Relaxed crystal structures

RbCaAg2Te4 (I4mm), relaxed in r2SCAN:
{"group": "I4mm", "cell": {"a": 4.449, "c": 24.557}, "sites": [["Rb", "2a", 0, 0, 0], ["Ag", "4b", 0, 0.5, 0.1443], ["Ca", "2a", 0, 0, 0.7675], ["Te", "2a", 0, 0, 0.2246], ["Te", "2a", 0, 0, 0.5731], ["Te", "4b", 0, 0.5, 0.3713]]}

Ag2GaAlO4 (C2/m), relaxed in r2SCAN:
{"group": "C2/m", "cell": {"a": 12.452, "b": 2.93, "c": 5.086, "beta": 97.81}, "sites": [["Ga", "2a", 0, 0, 0], ["Al", "2d", 0, 0.5, 0.5], ["Ag", "4i", 0.2494, 0, 0.7483], ["O", "4i", 0.0788, 0, 0.6838], ["O", "4i", 0.5798, 0, 0.2027]]}
